Relaxed structures: amorphous Ge5Te79Se16

A learned potential made each cell by melting and quenching, and DFT then relaxed it at 0 K.

A cell of the glass, with its volume free (5 Ge, 16 Se and 79 Te atoms), relaxed in r2SCAN+rVV10:
100
Lattice="15.195 0 0 0 15.195 0 0 0 15.195" pbc="T T T"
Te 8.131 14.72 0.183
Te 9.672 8.763 0.256
Se 5.738 9.606 0.706
Se 1.798 3.226 0.994
Te 10.284 4.683 1.377
Te 2.822 11.343 1.439
Te 13.282 2.957 1.508
Se 0.423 7.684 1.605
Se 4.802 5.703 1.68
Te 10.77 11.412 1.695
Te 13.213 8.203 1.775
Te 8.083 12.441 1.838
Te 9.723 0.985 2.049
Te 0.18 12.265 2
Te 7.938 3.254 2.096
Te 5.162 1.622 2.227
Te 8.953 6.945 2.24
Te 11.958 13.964 2.226
Ge 3.624 3.756 2.382
Ge 0.113 4.53 2.379
Te 7.013 9.563 2.977
Se 4.371 12.764 3.071
Te 1.121 0.514 3.164
Se 14.628 10.915 4.027
Te 12.875 1.709 4.158
Ge 5.074 10.824 4.258
Te 3.258 8.991 4.455
Te 0.615 2.871 4.643
Te 12.967 5.77 4.636
Se 3.023 4.104 4.659
Te 11.225 8.287 5.002
Te 5.213 1.554 5.127
Te 5.726 6.049 5.056
Te 6.911 14.593 5.141
Te 9.318 0.768 5.25
Te 8.284 4.984 5.238
Se 1.014 14.192 5.222
Te 11.323 3.623 5.384
Te 9.628 10.808 5.373
Te 13.852 13.098 5.593
Te 1.932 10.69 6.274
Se 5.866 11.513 6.373
Te 0.41 7.953 6.47
Te 7.449 9.421 6.722
Te 14.642 5.354 6.932
Te 13.254 9.609 7.031
Te 9.404 6.912 7.12
Te 12.436 0.064 7.334
Te 11.128 11.949 7.349
Te 3.329 15.155 7.377
Te 5.251 7.226 7.574
Te 8.691 1.937 7.73
Te 14.822 1.102 8.15
Te 14.898 11.642 8.436
Te 3.043 3.703 8.534
Te 3.486 10.277 8.588
Se 5.463 14.863 8.777
Te 11.958 4.58 8.939
Te 7.377 6.104 9.119
Se 8.948 14.994 9.11
Te 1.641 6.024 9.263
Se 1.749 14.149 9.361
Te 10.806 8.841 9.457
Te 5.482 3.562 9.905
Te 1.09 9.89 10.199
Te 11.216 0.028 10.264
Te 14.495 2.923 10.346
Te 9.603 3.939 10.401
Te 12.783 6.821 10.395
Te 3.694 13.209 10.762
Te 5.089 0.967 11.015
Te 1.906 2.153 11.102
Te 12.341 12.115 11.086
Te 7.639 12.298 11.248
Te 0.073 5.587 11.687
Te 3.848 7.652 11.725
Te 7.279 9.556 11.679
Te 13.584 9.632 11.909
Te 9.805 8.502 12.049
Te 14.594 14.169 12.005
Te 1.766 12.005 12.544
Se 9.862 0.392 12.578
Te 4.27 10.165 12.882
Te 10.327 4.45 13.056
Te 7.679 3.149 13.347
Te 0.963 0.888 13.486
Te 6.204 13.037 13.504
Se 2.996 6.113 13.565
Se 6.995 5.645 13.65
Te 11.274 12.279 13.671
Te 11.578 1.749 13.767
Te 4.815 2.445 14.273
Te 14.04 4.993 14.484
Te 14.213 10.749 14.493
Ge 4.896 5.029 14.568
Te 1.266 9.161 14.709
Ge 7.585 10.815 14.734
Te 13.074 14.299 14.696
Se 12.402 6.89 14.817
Te 2.392 13.827 14.835

A cell of the glass, with its volume free (5 Ge, 16 Se and 79 Te atoms), relaxed in r2SCAN+rVV10:
100
Lattice="15.2424 0 0 0 15.2424 0 0 0 15.2424" pbc="T T T"
Te 3.238 2.301 0.095
Te 4.467 7.03 0.141
Se 11.235 13.772 0.113
Te 13.649 6.708 0.346
Se 8.141 12.176 0.298
Se 0.213 10.292 0.561
Te 8.411 7.033 0.676
Ge 13.104 14.977 0.894
Te 6.718 15.228 1.035
Te 5.66 2.512 1.391
Te 6.231 8.516 1.707
Se 12.309 1.844 1.755
Te 1.417 3.073 2.026
Se 3.46 10.425 2.043
Te 12.003 11.646 2.018
Te 1.731 6.589 2.225
Te 4.883 13.537 2.265
Ge 1.399 9.238 2.355
Te 8.365 10.998 2.515
Te 14.259 13.393 2.604
Te 10.053 7.671 2.904
Te 13.76 5.713 2.978
Se 10.098 14.105 3.3
Se 11.188 5.422 3.382
Te 13.02 9.291 3.476
Ge 10.953 1.083 3.592
Se 9.141 2.622 3.568
Te 0.71 1.059 3.732
Se 6.121 5.256 4.028
Te 6.46 12.335 4.191
Te 0.238 9.832 4.58
Te 4.112 8.531 4.834
Te 2.115 12.892 4.828
Te 2.206 6.4 4.99
Te 4.373 3.78 5.25
Se 12.367 1.243 5.466
Te 15.091 4.084 5.701
Te 9.116 13.883 5.657
Te 6.106 1.492 5.754
Te 7.79 6.013 5.816
Te 8.58 2.789 6.112
Te 1.943 1.666 6.191
Se 6.974 8.475 6.236
Te 9.479 9.231 6.322
Te 15.005 13.04 6.27
Se 3.263 10.245 6.485
Te 3.552 14.491 6.532
Te 12.216 10.715 6.836
Te 11.518 14.527 7.014
Te 11.314 4.63 7.195
Te 12.865 8.196 7.638
Te 4.051 6.532 7.857
Te 6.632 11.824 8.117
Te 14.947 5.262 8.169
Te 0.421 8.539 8.235
Ge 8.864 10.612 8.476
Te 0.315 11.446 8.555
Te 7.173 3.959 8.825
Te 4.537 1.904 8.894
Te 9.216 5.963 8.93
Te 3.661 9.088 8.871
Te 15.17 0.559 8.979
Te 11.306 2.593 8.98
Te 10.985 12.046 9.034
Te 6.221 14.622 9.041
Te 2.32 4.77 9.175
Te 2.903 12.6 9.793
Te 7.053 7.62 9.968
Se 8.914 9.282 10.513
Te 13.814 13.917 10.533
Te 9.468 14.957 10.555
Te 0.717 2.33 10.956
Te 12.238 6.32 10.963
Te 12.764 9.802 11.148
Te 0.902 6.976 11.189
Te 3.395 1.552 11.433
Te 12.432 3.621 11.366
Te 7.501 3.307 11.5
Te 4.948 13.829 11.484
Te 1.4 11.166 11.738
Te 6.751 11.598 11.657
Te 11.934 0.168 11.879
Te 5.248 4.63 12.299
Te 14.726 8.785 12.872
Te 10.424 7.07 12.994
Te 6.169 7.18 12.996
Te 8.123 14.888 13.041
Te 11.872 11.619 13.123
Te 3.227 9.58 13.183
Te 1.639 5.295 13.362
Se 0.432 13.931 13.557
Te 14.405 4.446 14.187
Te 6.175 10.807 14.24
Se 14.649 0.603 14.496
Te 9.694 1.259 14.643
Te 2.73 13.623 14.786
Se 8.62 3.634 14.857
Te 10.799 5.067 14.873
Te 11.554 9.748 15.151
Ge 2.411 11.054 15.221

A cell of the glass, with its volume free (5 Ge, 16 Se and 79 Te atoms), relaxed in r2SCAN+rVV10:
100
Lattice="15.2738 0 0 0 15.2738 0 0 0 15.2738" pbc="T T T"
Ge 7.429 14.052 0.076
Se 5.629 12.564 0.356
Te 14.897 2.321 0.539
Se 9.338 12.788 0.636
Te 4.439 1.21 0.742
Te 1.197 6.403 0.671
Se 1.726 3.827 0.78
Te 11.199 9.823 0.767
Te 13.39 8.088 0.912
Te 10.184 5.762 1.53
Te 3.62 13.918 1.471
Te 7.106 0.923 1.599
Te 10.957 3.074 1.783
Te 8.161 8.473 2.048
Te 12.363 13.671 2.075
Te 2.982 10.511 2.633
Te 6.723 4.711 2.746
Te 1.162 0.023 2.836
Te 14.928 12.984 2.805
Te 13.504 3.308 2.929
Te 8.273 12.269 3.204
Se 4.356 4.004 3.371
Te 11.631 10.677 3.507
Te 9.374 14.908 3.472
Te 6.058 7.67 3.647
Te 14.44 9.131 3.727
Te 1.839 8.168 3.931
Te 5.261 10.42 4.234
Te 1.04 2.926 4.374
Te 5.414 14.302 4.47
Se 11.146 1.363 4.816
Te 10.86 8.365 4.964
Te 4.338 1.392 5.181
Te 7.362 2.893 5.238
Te 1.413 5.5 5.643
Ge 7.795 14.628 5.588
Te 9.471 4.679 5.781
Te 4.19 5.019 5.878
Te 12.577 3.692 6.005
Se 8.094 12.329 6.011
Te 8.442 8.886 6.184
Te 13.751 14.282 6.366
Te 12.198 11.94 6.548
Te 14.948 2.129 6.617
Se 11.406 0.088 6.734
Te 13.633 6.233 6.679
Te 3.626 9.295 6.819
Te 2.714 12.586 6.82
Te 14.248 10.095 6.892
Te 2.457 0.048 7.204
Se 7.975 1.09 7.166
Te 8.318 6.132 7.803
Se 5.409 10.204 8.523
Te 9.546 10.202 8.475
Te 2.95 5.592 8.716
Te 1.799 8.177 8.729
Ge 4.285 12.249 8.963
Se 5.913 14 9.014
Te 0.363 11.164 9.099
Se 5.076 2.452 9.201
Te 11.65 8.689 9.192
Te 8.577 3.69 9.42
Te 14.295 5.562 9.361
Te 14.039 15.131 9.488
Te 11.683 4.391 9.686
Te 10.086 0.666 10.102
Se 5.056 6.12 10.111
Te 11.724 13.728 10.199
Te 2.173 15.171 10.231
Ge 4.766 0.36 10.327
Te 10.677 6.702 10.94
Se 3.006 12.094 11.049
Ge 5.248 3.942 11.072
Te 14.66 9.847 11.348
Te 7.529 8.609 11.408
Te 3.793 9.695 11.852
Te 6.526 11.163 11.878
Te 7.662 4.127 12.023
Te 9.32 12.056 12.121
Te 14.202 0.948 12.2
Te 11.227 2.055 12.259
Te 15.254 4.338 12.362
Se 5.297 0.429 12.647
Te 7.746 14.863 12.832
Te 9.831 9.419 12.879
Te 13.799 12.03 12.861
Te 3.511 3.668 12.973
Te 1.511 15.268 13.142
Te 0.676 6.977 13.217
Te 12.647 7.168 13.506
Te 0.951 12.638 14.068
Se 10.731 0.305 14.169
Te 13.292 4.248 14.32
Se 10.177 6.148 14.306
Te 7.143 8.056 14.663
Te 3.629 9.95 14.7
Te 13.119 14.69 14.75
Te 5.536 4.198 14.856
Te 4.637 7.018 15.033
Te 0.854 9.462 15.228

A cell of the glass, with its volume free (5 Ge, 16 Se and 79 Te atoms), relaxed in r2SCAN+rVV10:
100
Lattice="15.3602 0 0 0 15.3602 0 0 0 15.3602" pbc="T T T"
Se 1.903 2.129 0.118
Ge 1.449 6.155 0.093
Te 7.693 8.939 0.108
Te 12.991 0.603 0.198
Se 3.79 5.701 0.254
Ge 2.971 15.35 0.426
Te 10.891 8.393 0.852
Ge 6.317 13.689 0.875
Te 8.751 1.862 1
Te 12.591 12.558 1.18
Te 2.111 11.44 1.595
Te 1.076 13.978 1.627
Se 4.943 0.075 1.783
Te 9.783 4.874 1.92
Se 0.386 5.113 1.925
Te 13.624 6.621 1.896
Te 15.136 8.987 2.015
Te 9.546 12.485 2.108
Se 6.977 12.603 2.868
Te 10.963 0.69 3.152
Te 7.317 9.256 3.194
Te 3.204 8.126 3.253
Te 11.557 3.368 3.416
Te 7.402 6.473 3.506
Te 13.802 12.182 3.601
Te 0.973 1.536 3.687
Te 6.499 3.056 3.687
Te 3.674 10.732 3.991
Te 10.144 10.612 4.137
Te 4.055 3.752 4.828
Te 15.11 3.666 4.932
Te 14.493 8.215 4.94
Se 11.828 12.311 5.215
Te 1.631 7.069 5.282
Te 8.918 15.321 5.257
Te 2.437 0.407 5.748
Te 8.33 2.647 5.725
Te 5.93 9.313 5.831
Se 4.918 13.504 5.771
Te 10.981 6.218 6.171
Te 0.85 13.517 6.185
Te 4.815 5.963 6.278
Te 8.177 6.08 6.309
Te 13.552 2.101 6.584
Te 14.773 10.396 6.855
Te 11.511 8.76 7.114
Te 5.775 11.775 7.297
Te 2.038 10.321 7.606
Te 8.659 11.946 7.792
Te 8.666 14.655 8.163
Te 5.007 2.199 8.472
Te 13.652 3.968 8.658
Te 12.557 14.189 8.654
Te 1.197 4.465 8.753
Te 13.763 8.013 8.81
Te 15.255 13.743 8.798
Te 10.626 3.062 8.919
Te 4.562 4.792 8.901
Te 2.115 7.874 8.877
Se 7.751 2.296 9.026
Se 11.631 11.804 8.988
Te 5.796 8.477 9.087
Te 5.517 14.398 9.081
Te 1.548 1.847 9.37
Te 8.52 8.744 9.413
Te 9.235 5.883 9.628
Te 3.068 14.079 10.277
Te 12.743 6.254 10.687
Te 11.54 1.386 10.989
Te 14.684 9.936 11.159
Te 5.531 10.438 11.211
Te 2.98 11.315 11.176
Te 7.279 14.454 11.284
Te 7.133 5.359 11.425
Te 7.47 1.874 11.528
Te 11.705 11.156 11.527
Se 0.554 1.83 11.75
Te 1.942 8.278 11.669
Se 4.247 7.046 12.093
Se 4.203 3.199 12.396
Te 9.164 11.705 12.565
Te 15.218 13.97 12.6
Te 8.358 9.073 12.651
Te 10.866 3.105 13.1
Te 13.359 7.698 13.072
Ge 2.48 1.75 13.199
Ge 3.352 5.214 13.299
Te 12.574 14.462 13.278
Se 0.978 5.052 13.386
Se 3.434 14.906 13.473
Te 0.027 11.372 13.568
Te 7.418 5.232 14.251
Te 11.058 6.373 14.277
Te 5.273 12.193 14.273
Te 13.246 3.117 14.454
Te 12.632 10.189 14.747
Se 6.777 2.873 14.923
Se 0.924 8.446 15.032
Te 8.48 14.728 15.081
Te 4.974 9.665 15.256

A cell of the glass, with its volume free (5 Ge, 16 Se and 79 Te atoms), relaxed in r2SCAN+rVV10:
100
Lattice="15.2718 0 0 0 15.2718 0 0 0 15.2718" pbc="T T T"
Te 12.764 6.188 0.03
Te 0.333 2.719 0.057
Se 9.142 6.793 0.209
Te 13.145 10.366 0.207
Te 1.624 10.732 0.23
Ge 2.367 14.368 0.631
Se 7.619 1.137 0.913
Te 6.627 6.924 0.889
Te 14.58 8.087 0.913
Te 10.207 13.086 0.882
Te 3.482 7.389 1.483
Ge 5.7 15.139 1.561
Te 1.335 1.03 2.045
Te 10.23 8.241 2.07
Ge 4.778 11.656 2.069
Te 13.31 0.305 2.314
Te 9.258 4.187 2.347
Te 0.349 4.762 2.262
Se 6.659 13.074 2.266
Te 6.456 4.5 2.41
Se 2.716 12.825 2.456
Te 12.395 11.226 2.746
Te 10.63 15.022 2.779
Te 2.957 5.157 3.105
Se 4.75 1.204 3.242
Te 7.537 8.982 3.222
Te 14.352 13.13 3.224
Te 11.614 6.229 3.508
Te 4.874 9.975 4.062
Te 9.571 2.587 4.625
Te 0.639 7.906 4.608
Se 1.171 10.397 4.639
Se 9.251 10.354 4.755
Te 6.903 0.556 4.922
Te 13.202 7.76 5.278
Te 14.568 4.272 5.403
Te 6.847 6.205 5.411
Te 0.419 1.772 5.826
Te 10.69 13.334 5.785
Se 1.533 13.629 5.839
Te 5.041 13.968 5.913
Te 3.114 2.514 6.014
Te 14.255 13.663 6.338
Te 10.037 8.615 6.474
Te 11.084 3.903 6.599
Te 6.385 11.693 6.624
Te 6.465 3.855 6.942
Te 9.113 0.054 6.953
Te 2.713 5.059 7.046
Ge 1.438 10.369 7.053
Te 7.503 8.026 7.442
Se 2.832 8.484 7.507
Te 14.144 10.255 7.714
Se 2.374 12.506 7.771
Te 10.76 11.839 8.146
Te 13.973 4.356 8.234
Te 5.867 0.515 8.702
Te 9.483 4.627 8.781
Se 0.245 6.351 8.811
Te 4.772 4.902 8.881
Te 7.646 12.867 8.901
Se 12.677 0.37 9.019
Te 4.716 9.414 9.08
Te 14.911 14.376 9.085
Te 11.626 6.549 9.202
Te 3.177 0.512 9.357
Te 14.163 8.385 9.758
Ge 11.542 13.729 9.867
Te 9.473 1.68 10.303
Te 9.987 8.582 10.263
Te 7.313 10.63 10.561
Te 1.29 10.924 10.977
Te 3.772 12.101 10.966
Te 6.857 1.73 11.113
Se 9.681 14.402 11.186
Te 1.796 4.508 11.251
Te 13.247 12.435 11.356
Te 7.15 5.223 11.472
Te 4.022 8.088 11.543
Se 3.29 14.543 11.62
Te 14.462 3.825 12.098
Te 3.413 2.617 12.399
Te 6.612 7.798 12.367
Te 13.309 6.313 12.586
Se 11.09 11.647 12.649
Te 11.022 9.101 12.812
Te 7.405 12.491 12.951
Te 0.009 0.695 13.105
Te 10.439 4.231 13.208
Te 12.489 0.334 13.251
Te 0.719 9.298 13.278
Te 7.668 3.785 13.781
Te 2.867 6.211 14.258
Te 0.683 13.293 14.251
Te 8.688 14.838 14.47
Te 4.313 3.853 14.77
Te 7.601 10.566 14.835
Se 4.424 14.896 14.825
Te 11.657 2.41 14.854
Te 4.696 10.383 15.044

A cell of the glass, with its volume free (5 Ge, 16 Se and 79 Te atoms), relaxed in r2SCAN+rVV10:
100
Lattice="15.264 0 0 0 15.264 0 0 0 15.264" pbc="T T T"
Te 5.205 7.954 0.323
Ge 13.756 13.882 0.429
Te 12.753 1.045 0.753
Se 4.009 0.498 1.226
Te 6.996 5.638 1.345
Te 8.634 10.336 1.425
Se 12.574 12.04 1.37
Ge 1.908 12.367 1.511
Se 0.547 14.34 1.522
Te 6.497 1.688 1.59
Te 13.413 6.982 1.706
Te 15.122 3.461 1.805
Te 1.638 5.616 1.931
Se 0.947 10.241 2.008
Te 9.061 3.505 2.061
Te 9.301 14.396 2.529
Te 3.778 3.96 2.627
Te 5.64 9.674 2.561
Te 9.57 7.404 2.881
Te 5.304 13.775 2.939
Ge 11.512 13.149 3.185
Te 11.983 8.764 3.306
Se 2.982 12.955 3.557
Te 3.623 8.15 3.847
Se 12.911 14.929 3.987
Te 5.19 5.876 4.189
Se 6.567 11.869 4.429
Te 14.576 3.222 4.526
Te 12.975 5.455 4.693
Te 9.5 3.597 4.792
Se 11.079 11.618 4.922
Te 6.203 2.722 5.11
Se 9.037 6.211 5.067
Te 9.701 0.301 5.15
Te 14.876 7.699 5.172
Te 3.561 1.905 5.526
Te 13.71 11.202 5.539
Te 1.753 6.089 5.679
Te 1.407 10.331 5.751
Ge 13.689 13.82 5.936
Te 8.212 9.409 6.211
Te 7.24 0.192 6.409
Se 0.427 14.868 6.511
Ge 5.716 11.873 6.684
Te 3.449 13.192 6.899
Te 5.41 9.363 7.347
Te 6.65 5.04 7.516
Se 12.032 14.367 7.566
Te 4.094 0.445 7.868
Te 14.408 2.919 8.055
Te 2.548 9.636 8.143
Te 13.111 5.34 8.175
Te 9.501 10.746 8.232
Te 7.49 13.063 8.205
Te 1.998 6.418 8.403
Te 11.404 8.461 8.46
Te 8.338 7.095 8.693
Te 13.731 10.038 8.719
Te 0.671 13.276 8.702
Te 9.072 2.951 8.812
Te 1.686 3.615 8.93
Te 5.288 3.995 9.673
Te 13.497 14.315 9.687
Se 11.001 1.689 9.771
Te 6.99 1.751 10.472
Te 9.411 5.243 10.547
Te 11.782 12.075 10.829
Te 9.26 14.96 10.853
Te 13.12 5.514 10.991
Te 1.689 0.906 11.098
Te 3.668 13.155 11.173
Te 5.153 10.723 11.387
Te 1.222 11.769 11.41
Te 14.031 9.603 11.485
Te 0.057 7.11 11.636
Te 10.796 7.952 11.627
Te 6.622 7.751 11.667
Te 2.818 9.178 11.657
Te 7.129 13.278 11.817
Se 4.301 6.937 12.034
Te 9.538 10.443 12.063
Te 3.97 1.962 12.428
Te 11.433 14.171 12.682
Te 11.155 3.096 12.847
Te 15.117 1.122 13.211
Te 0.31 3.869 13.379
Se 14.027 13.292 13.452
Te 6.893 2.161 14.112
Te 7.912 4.896 14.087
Te 7.228 9.349 14.187
Te 3.666 14.48 14.175
Te 2.914 3.878 14.286
Te 10.13 7.144 14.388
Te 6.857 13.584 14.537
Te 10.236 1.285 14.734
Te 11.997 5.082 14.674
Se 13.521 8.686 14.986
Te 0.731 9.165 14.962
Se 3.381 12.001 14.985
Te 9.419 12.504 15.164
